Relaxed point defects in SiAs (P63/mmc)

Each is one defect in a periodic cell, named by the atoms that it adds and removes. Nearby atoms may have rearranged, and its site needn't be the most stable one. Unless it was free, the lattice is the bulk crystal's, which may come from another functional.

One interstitial As atom (As29Si28, charge -1), relaxed in r2SCAN+rVV10:
57
Lattice="7.3213 6.3404 0 -1.8303 9.5106 0 0 0 15.8129" pbc="T T T"
As -0.001 0.005 0.002
As 1.847 7.182 1.747
As 5.52 13.472 1.722
As 0.036 4.018 1.79
As 3.697 3.996 1.758
As 5.554 7.161 1.816
As 0.037 10.326 1.799
As 3.773 10.357 1.762
Si 5.52 5.012 2.842
Si 1.87 5.069 2.835
Si -0.005 8.191 2.834
Si 3.616 8.27 2.849
Si 0.048 1.921 2.861
Si 1.957 11.396 2.863
Si 5.536 11.393 2.933
Si 0.043 1.919 5.201
Si 1.867 5.092 5.175
Si 5.522 5.068 5.181
Si 0.015 8.24 5.171
Si 3.658 8.28 5.182
Si 1.904 11.453 5.187
Si 5.512 11.395 5.256
As 5.524 7.198 6.237
As 0.068 10.358 6.241
As 0.077 4.024 6.293
As 3.695 4.046 6.282
As 1.864 7.197 6.258
As 3.675 10.352 6.333
As 5.528 13.542 6.293
As -0.039 2.312 9.519
As 1.813 5.499 9.48
As 1.794 11.807 9.528
As 5.41 11.833 9.514
As 5.423 5.496 9.57
As -0.036 8.657 9.572
As 3.623 8.659 9.552
Si 3.588 4.4 10.623
Si -0.027 4.461 10.554
Si 1.829 7.573 10.628
Si 5.472 7.615 10.64
Si -0.032 10.785 10.63
Si 3.623 10.764 10.634
Si 5.447 13.935 10.611
Si -0.048 4.461 12.877
Si 3.533 4.458 12.947
Si 1.874 7.587 12.961
Si 5.494 7.66 12.977
Si -0.032 10.842 12.97
Si 3.617 10.781 12.975
Si 5.442 13.934 12.952
As 1.716 5.498 14.044
As 5.451 5.525 14.013
As -0.063 8.695 13.996
As 5.45 11.833 14.019
As -0.033 2.383 14.089
As 3.643 8.671 14.067
As 1.792 11.858 14.052

One interstitial As atom (As29Si28, charge -3), relaxed in r2SCAN+rVV10:
57
Lattice="7.3213 6.3404 0 -1.8303 9.5106 0 0 0 15.8129" pbc="T T T"
As 0 0.001 0
As 5.485 7.439 1.708
As -0.018 10.604 1.723
As 5.449 13.726 1.715
As 3.626 4.233 1.82
As -0.054 4.268 1.821
As 1.82 7.437 1.809
As 3.647 10.585 1.858
Si -0.015 2.148 2.836
Si 5.455 5.323 2.813
Si -0.065 8.475 2.803
Si 1.785 5.316 2.864
Si 3.609 8.491 2.953
Si 1.826 11.648 2.959
Si 5.436 11.624 2.975
Si -0.028 2.126 5.175
Si 1.792 5.298 5.2
Si 5.452 5.313 5.165
Si -0.06 8.467 5.159
Si 3.574 8.506 5.273
Si 5.43 11.578 5.286
Si 1.854 11.66 5.266
As 0.013 4.211 6.309
As 3.641 4.286 6.297
As 1.755 7.399 6.299
As 5.466 7.412 6.279
As -0.017 10.568 6.272
As 5.448 13.76 6.277
As 3.617 10.571 6.449
As 1.872 5.283 9.361
As 0.04 2.092 9.535
As 5.503 5.286 9.535
As 0.023 8.441 9.534
As 3.735 8.453 9.51
As 1.848 11.568 9.515
As 5.477 11.642 9.504
Si 3.634 4.195 10.545
Si 0.06 4.275 10.525
Si 1.916 7.348 10.537
Si 0.037 10.541 10.647
Si 3.696 10.554 10.611
Si 5.514 13.729 10.636
Si 5.548 7.384 10.651
Si 0.052 4.23 12.836
Si 3.662 4.207 12.852
Si 1.879 7.365 12.857
Si 3.703 10.539 12.947
Si 5.553 7.38 13.007
Si 0.035 10.531 12.998
Si 5.504 13.706 12.974
As 1.841 5.271 13.953
As 3.668 8.419 14.001
As 1.862 11.623 13.991
As 5.543 11.586 13.99
As 0.04 2.128 14.094
As 5.507 5.25 14.086
As 0.003 8.415 14.104

One interstitial As atom (As29Si28, charge +2, atomic moments summing to 0.5 μB), relaxed in r2SCAN+rVV10:
57
Lattice="7.3213 6.3404 0 -1.8303 9.5106 0 0 0 15.8129" pbc="T T T"
As 3.805 4.326 1.702
As 0.124 4.367 1.664
As 5.578 7.5 1.677
As 5.623 13.878 1.712
As 1.951 7.543 1.827
As 3.801 10.687 1.793
As 0.162 10.666 1.869
Si 0.027 2.275 2.759
Si 1.952 5.352 2.79
Si 5.603 5.405 2.812
Si 5.666 11.783 2.83
Si 0.077 8.536 2.906
Si 3.806 8.575 2.864
Si 1.984 11.789 2.887
Si 0.106 2.251 5.126
Si 1.94 5.411 5.15
Si 5.597 5.414 5.164
Si 0.091 8.579 5.242
Si 3.773 8.588 5.203
Si 1.947 11.771 5.224
Si 5.601 11.768 5.179
As 0.123 4.348 6.22
As 5.633 7.526 6.235
As 3.777 4.381 6.265
As 1.955 7.503 6.26
As 0.102 10.717 6.251
As 3.792 10.698 6.273
As 5.581 13.859 6.286
As 5.408 11.565 9.533
As -0.158 2.051 9.566
As 1.721 5.192 9.599
As 5.362 5.214 9.626
As -0.127 8.361 9.552
As 3.553 8.351 9.573
As 1.708 11.58 9.573
Si 1.717 7.317 10.639
Si -0.13 10.486 10.583
Si 3.58 10.493 10.567
Si 3.552 4.147 10.708
Si -0.11 4.151 10.666
Si 5.387 7.32 10.703
Si 5.379 13.647 10.655
Si -0.2 10.474 12.914
Si 3.622 10.494 12.899
Si -0.116 4.169 13.019
Si 1.695 7.32 12.983
Si 5.321 13.638 13.003
Si 3.538 4.251 13.078
Si 5.442 7.312 13.067
As 1.697 11.494 13.885
As 3.513 8.423 14.031
As -0.089 2.067 14.144
As 1.672 5.253 14.148
As -0.149 8.406 14.054
As 5.35 11.541 14.119
As 5.383 5.217 14.178
As 1.781 9.727 15.805

One interstitial As atom (As29Si28, charge -2, atomic moments summing to 0.5 μB), relaxed in r2SCAN+rVV10:
57
Lattice="7.3213 6.3404 0 -1.8303 9.5106 0 0 0 15.8129" pbc="T T T"
As -0.001 0.001 -0.001
As 5.469 7.394 1.745
As 5.452 13.682 1.719
As -0.042 4.228 1.805
As 3.625 4.195 1.792
As 1.801 7.397 1.786
As 3.681 10.546 1.821
As -0.02 10.555 1.777
Si -0.034 2.117 2.842
Si 5.452 5.265 2.819
Si -0.068 8.417 2.823
Si 1.792 5.279 2.852
Si 3.581 8.458 2.923
Si 1.864 11.603 2.912
Si 5.457 11.587 2.965
Si -0.041 2.111 5.184
Si 1.793 5.28 5.193
Si 5.456 5.277 5.167
Si -0.056 8.43 5.17
Si 3.577 8.48 5.247
Si 1.841 11.637 5.23
Si 5.438 11.56 5.278
As -0.018 10.547 6.247
As 0.015 4.196 6.311
As 3.639 4.25 6.283
As 1.77 7.377 6.292
As 5.46 7.385 6.266
As 5.452 13.73 6.285
As 3.606 10.551 6.404
As 1.882 5.304 9.407
As 0.036 2.124 9.526
As 0.028 8.469 9.546
As 3.718 8.476 9.518
As 1.851 11.604 9.529
As 5.473 11.658 9.5
As 5.506 5.308 9.563
Si 0.05 4.294 10.532
Si 3.648 4.217 10.581
Si 1.911 7.374 10.564
Si 5.544 7.424 10.641
Si 0.033 10.577 10.644
Si 3.696 10.572 10.618
Si 5.528 13.744 10.626
Si 0.032 4.267 12.846
Si 3.625 4.251 12.899
Si 1.907 7.395 12.888
Si 5.557 7.437 12.988
Si 0.038 10.588 12.992
Si 3.696 10.575 12.958
Si 5.523 13.738 12.969
As 1.807 5.307 13.989
As 5.509 5.3 14.034
As 3.687 8.458 14.024
As 5.531 11.626 14.005
As 1.863 11.658 14.019
As 0.038 2.172 14.091
As 0.02 8.46 14.067

Si in place of one As atom (As27Si29, charge +1), relaxed in r2SCAN+rVV10:
56
Lattice="7.3213 6.3404 0 -1.8303 9.5106 0 0 0 15.8129" pbc="T T T"
As -0.012 4.271 1.849
As 3.651 4.268 1.884
As 1.822 7.438 1.879
As 5.48 7.435 1.852
As -0.006 10.609 1.851
As 3.651 10.609 1.876
As 5.482 13.782 1.882
Si -0.024 2.161 2.925
Si 1.797 5.325 2.95
Si 5.467 5.339 2.955
Si -0.023 8.512 2.952
Si 3.647 8.497 2.951
Si 1.8 11.666 2.955
Si 5.473 11.668 2.951
Si -0.01 2.158 5.277
Si 1.812 5.325 5.302
Si 5.483 5.327 5.308
Si -0.01 8.501 5.305
Si 3.651 8.493 5.304
Si 1.811 11.666 5.308
Si 5.477 11.662 5.302
As 0 4.247 6.381
As 3.661 4.269 6.373
As 1.833 7.435 6.374
As 5.514 7.446 6.383
As -0.019 10.617 6.388
As 3.658 10.605 6.371
As 5.495 13.773 6.373
As 5.452 5.231 9.437
As 1.842 5.288 9.441
As -0.017 8.395 9.443
As 3.612 8.439 9.429
As 1.832 11.597 9.429
As 5.461 11.63 9.434
Si -0.018 2.085 9.598
Si 0 4.231 10.445
Si 5.451 7.356 10.448
Si 3.646 4.18 10.515
Si 1.827 7.377 10.533
Si 0.015 10.521 10.463
Si 3.665 10.544 10.505
Si 5.474 13.722 10.521
Si -0.001 4.187 12.822
Si 5.498 7.369 12.826
Si 0.002 10.532 12.833
Si 3.663 4.187 12.87
Si 1.835 7.371 12.875
Si 3.664 10.54 12.853
Si 5.49 13.712 12.872
As -0.008 2.086 13.91
As 1.806 5.245 13.919
As 5.475 5.273 13.929
As -0.013 8.438 13.941
As 3.663 8.432 13.929
As 1.814 11.585 13.935
As 5.485 11.592 13.925

As in place of one Si atom (As29Si27, charge -1), relaxed in r2SCAN+rVV10:
56
Lattice="7.3213 6.3404 0 -1.8303 9.5106 0 0 0 15.8129" pbc="T T T"
As 5.248 7.314 1.528
As 0.304 10.41 1.503
As 3.651 4.146 1.706
As 0.032 4.196 1.662
As 1.837 7.324 1.711
As 3.715 10.557 1.731
As 5.487 13.706 1.712
As 0.002 1.917 2.678
Si 5.437 5.27 2.713
Si 0.002 8.416 2.731
Si 1.823 5.211 2.795
Si 3.632 8.436 2.766
Si 1.857 11.577 2.769
Si 5.558 11.574 2.802
Si -0.024 2.211 5.132
Si 1.792 5.292 5.141
Si 5.48 5.316 5.066
Si -0.017 8.49 5.083
Si 3.654 8.461 5.111
Si 1.818 11.629 5.111
Si 5.523 11.644 5.141
As 3.678 4.246 6.176
As 1.82 7.429 6.192
As 5.507 7.408 6.186
As -0.023 10.595 6.19
As 3.676 10.58 6.19
As 5.486 13.776 6.176
As 0.005 4.269 6.31
As -0.013 2.13 9.627
As 1.818 5.307 9.611
As 5.481 5.305 9.609
As -0.01 8.471 9.617
As 3.649 8.47 9.611
As 1.819 11.642 9.606
As 5.476 11.644 9.612
Si 0.002 4.246 10.704
Si 3.664 4.243 10.694
Si 1.837 7.412 10.707
Si 5.488 7.409 10.71
Si 0.008 10.581 10.708
Si 3.66 10.582 10.7
Si 5.492 13.752 10.704
Si 3.666 4.244 13.042
Si 3.659 10.591 13.048
Si 0 4.24 13.053
Si 1.831 7.413 13.057
Si 5.491 7.419 13.059
Si 0.006 10.582 13.057
Si 5.489 13.757 13.051
As -0.008 2.131 14.145
As 1.82 5.299 14.133
As 5.475 5.306 14.137
As -0.013 8.472 14.144
As 3.641 8.484 14.141
As 5.48 11.645 14.136
As 1.82 11.652 14.138

As in place of one Si atom (As65Si63, charge +1), relaxed in r2SCAN+rVV10:
128
Lattice="14.6425 0 0 7.3213 12.6808 0 0 0 15.8129" pbc="T T T"
As 1.864 1.041 1.668
As 12.786 1.048 1.669
As 5.496 1.059 1.678
As 9.156 1.061 1.678
As 3.658 4.233 1.683
As 7.321 4.235 1.683
As 10.983 4.238 1.683
As 14.639 4.278 1.668
As 5.492 7.403 1.683
As 9.153 7.405 1.684
As 12.818 7.411 1.678
As 16.471 7.412 1.678
As 7.324 10.572 1.682
As 10.99 10.577 1.679
As 14.645 10.577 1.683
As 18.302 10.579 1.679
Si 3.682 2.126 2.782
Si 7.323 2.123 2.769
Si 10.964 2.132 2.784
As 14.648 2.126 2.838
Si 5.491 5.291 2.772
Si 9.148 5.293 2.773
Si 12.792 5.309 2.786
Si 16.489 5.309 2.783
Si 7.321 8.456 2.774
Si 10.98 8.46 2.773
Si 14.644 8.466 2.777
Si 18.307 8.462 2.77
Si 9.155 11.606 2.785
Si 12.817 11.631 2.776
Si 16.473 11.632 2.775
Si 20.134 11.61 2.783
Si 3.675 2.128 5.129
Si 7.324 2.123 5.12
Si 10.971 2.131 5.13
Si 5.493 5.292 5.123
Si 9.147 5.293 5.124
Si 12.798 5.302 5.133
Si 16.486 5.302 5.13
Si 7.32 8.454 5.125
Si 10.98 8.46 5.124
Si 14.644 8.464 5.125
Si 18.307 8.462 5.121
Si 9.153 11.615 5.132
Si 12.816 11.632 5.125
Si 16.475 11.634 5.124
Si 20.136 11.617 5.13
Si 14.644 2.123 5.261
As 1.86 1.049 6.221
As 5.499 1.065 6.215
As 9.15 1.066 6.216
As 12.787 1.051 6.222
As 3.665 4.238 6.219
As 7.321 4.235 6.213
As 10.976 4.24 6.221
As 14.643 4.271 6.221
As 5.49 7.404 6.214
As 9.153 7.405 6.215
As 12.814 7.414 6.218
As 16.476 7.414 6.216
As 7.322 10.568 6.22
As 10.989 10.574 6.216
As 14.647 10.578 6.213
As 18.302 10.574 6.215
As 3.659 2.112 9.6
As 7.319 2.112 9.6
As 10.98 2.112 9.6
As 14.641 2.111 9.6
As 5.489 5.281 9.6
As 9.149 5.281 9.6
As 12.81 5.281 9.6
As 16.471 5.281 9.599
As 7.319 8.452 9.602
As 10.979 8.451 9.6
As 14.641 8.452 9.6
As 18.302 8.452 9.6
As 9.15 11.621 9.6
As 12.81 11.622 9.599
As 16.472 11.622 9.6
As 20.132 11.621 9.6
Si 1.829 1.055 10.683
Si 5.49 1.055 10.685
Si 9.151 1.056 10.685
Si 12.811 1.055 10.683
Si 3.659 4.226 10.686
Si 7.32 4.226 10.686
Si 10.98 4.226 10.686
Si 14.641 4.226 10.683
Si 5.489 7.395 10.686
Si 9.15 7.395 10.686
Si 12.811 7.396 10.684
Si 16.472 7.396 10.685
Si 7.32 10.566 10.686
Si 10.981 10.566 10.685
Si 14.641 10.567 10.684
Si 18.302 10.566 10.686
Si 1.828 1.056 13.031
Si 5.49 1.055 13.035
Si 9.15 1.055 13.035
Si 12.813 1.056 13.032
Si 3.658 4.226 13.037
Si 7.319 4.225 13.036
Si 10.981 4.226 13.037
Si 14.641 4.224 13.032
Si 5.489 7.396 13.036
Si 9.151 7.396 13.035
Si 12.811 7.397 13.035
Si 16.472 7.396 13.035
Si 7.32 10.566 13.037
Si 10.981 10.566 13.035
Si 14.641 10.567 13.035
Si 18.301 10.566 13.036
As 3.657 2.11 14.118
As 7.319 2.111 14.121
As 10.982 2.11 14.118
As 14.641 2.112 14.119
As 5.488 5.281 14.121
As 9.149 5.282 14.121
As 12.813 5.282 14.119
As 16.468 5.281 14.119
As 7.319 8.452 14.12
As 10.98 8.452 14.121
As 14.64 8.453 14.119
As 18.301 8.453 14.121
As 9.15 11.625 14.119
As 12.81 11.622 14.121
As 16.47 11.622 14.121
As 20.131 11.625 14.119

Si in place of one As atom (As63Si65, charge -1), relaxed in r2SCAN+rVV10:
128
Lattice="14.6425 0 0 7.3213 12.6808 0 0 0 15.8129" pbc="T T T"
As 1.83 1.063 1.712
As 5.493 1.061 1.702
As 9.155 1.06 1.703
As 12.818 1.063 1.712
As 3.664 4.232 1.704
As 7.324 4.231 1.702
As 10.985 4.231 1.705
As 14.645 4.227 1.713
As 5.495 7.402 1.701
As 9.154 7.401 1.702
As 12.816 7.401 1.702
As 16.475 7.401 1.702
As 7.324 10.572 1.704
As 10.985 10.572 1.704
As 14.645 10.572 1.701
As 18.305 10.572 1.703
Si 3.664 2.118 2.794
Si 7.323 2.117 2.789
Si 10.983 2.118 2.795
Si 14.644 2.116 2.811
Si 5.494 5.288 2.79
Si 9.153 5.288 2.791
Si 12.813 5.289 2.794
Si 16.476 5.289 2.793
Si 7.323 8.458 2.791
Si 10.984 8.457 2.789
Si 14.644 8.458 2.79
Si 18.305 8.457 2.789
Si 9.153 11.627 2.794
Si 12.814 11.628 2.79
Si 16.473 11.627 2.79
Si 20.135 11.627 2.794
Si 3.66 2.115 5.142
Si 7.323 2.116 5.137
Si 10.986 2.115 5.143
Si 5.492 5.287 5.139
Si 9.155 5.287 5.139
Si 12.816 5.286 5.142
Si 16.472 5.286 5.142
Si 7.323 8.459 5.139
Si 10.984 8.457 5.138
Si 14.644 8.457 5.139
Si 18.304 8.457 5.137
Si 9.153 11.631 5.142
Si 12.813 11.627 5.139
Si 16.474 11.627 5.139
Si 20.135 11.631 5.143
Si 14.645 2.117 5.164
As 1.837 1.059 6.244
As 5.494 1.061 6.225
As 9.153 1.061 6.226
As 12.81 1.059 6.244
As 3.663 4.232 6.227
As 7.324 4.231 6.224
As 10.984 4.231 6.228
As 14.645 4.237 6.242
As 5.493 7.402 6.225
As 9.154 7.402 6.225
As 12.814 7.402 6.227
As 16.475 7.403 6.226
As 7.323 10.572 6.228
As 10.984 10.571 6.226
As 14.644 10.571 6.225
As 18.305 10.571 6.225
Si 14.639 2.101 9.503
As 3.664 2.097 9.606
As 7.32 2.1 9.614
As 10.975 2.095 9.607
As 5.494 5.278 9.608
As 9.152 5.275 9.608
As 12.82 5.28 9.606
As 16.468 5.28 9.605
As 7.322 8.446 9.608
As 10.987 8.448 9.615
As 14.641 8.444 9.617
As 18.298 8.447 9.614
As 9.159 11.62 9.606
As 12.811 11.615 9.616
As 16.469 11.613 9.618
As 20.121 11.617 9.605
Si 1.768 1.089 10.637
Si 12.871 1.084 10.637
Si 14.645 4.142 10.636
Si 5.486 1.053 10.696
Si 9.153 1.052 10.696
Si 3.655 4.215 10.673
Si 7.323 4.218 10.689
Si 10.992 4.214 10.674
Si 5.491 7.392 10.69
Si 9.154 7.39 10.689
Si 12.81 7.381 10.695
Si 16.474 7.381 10.696
Si 7.321 10.572 10.674
Si 10.974 10.562 10.695
Si 14.64 10.559 10.7
Si 18.308 10.56 10.696
Si 1.832 1.048 12.988
Si 5.49 1.049 13.044
Si 9.151 1.047 13.045
Si 12.81 1.046 12.989
Si 3.661 4.22 13.026
Si 7.323 4.219 13.039
Si 10.984 4.217 13.026
Si 14.643 4.219 12.988
Si 5.492 7.391 13.039
Si 9.152 7.39 13.039
Si 12.812 7.386 13.043
Si 16.473 7.387 13.044
Si 7.32 10.563 13.026
Si 10.979 10.56 13.043
Si 14.641 10.558 13.047
Si 18.303 10.559 13.044
As 3.65 2.106 14.111
As 7.32 2.107 14.128
As 10.99 2.102 14.111
As 14.641 2.103 14.089
As 5.49 5.276 14.119
As 9.154 5.274 14.119
As 12.818 5.266 14.111
As 16.467 5.266 14.111
As 10.98 8.445 14.127
As 14.641 8.443 14.131
As 18.303 8.444 14.128
As 7.321 8.45 14.12
As 9.145 11.626 14.112
As 12.809 11.615 14.131
As 16.471 11.614 14.132
As 20.135 11.624 14.113
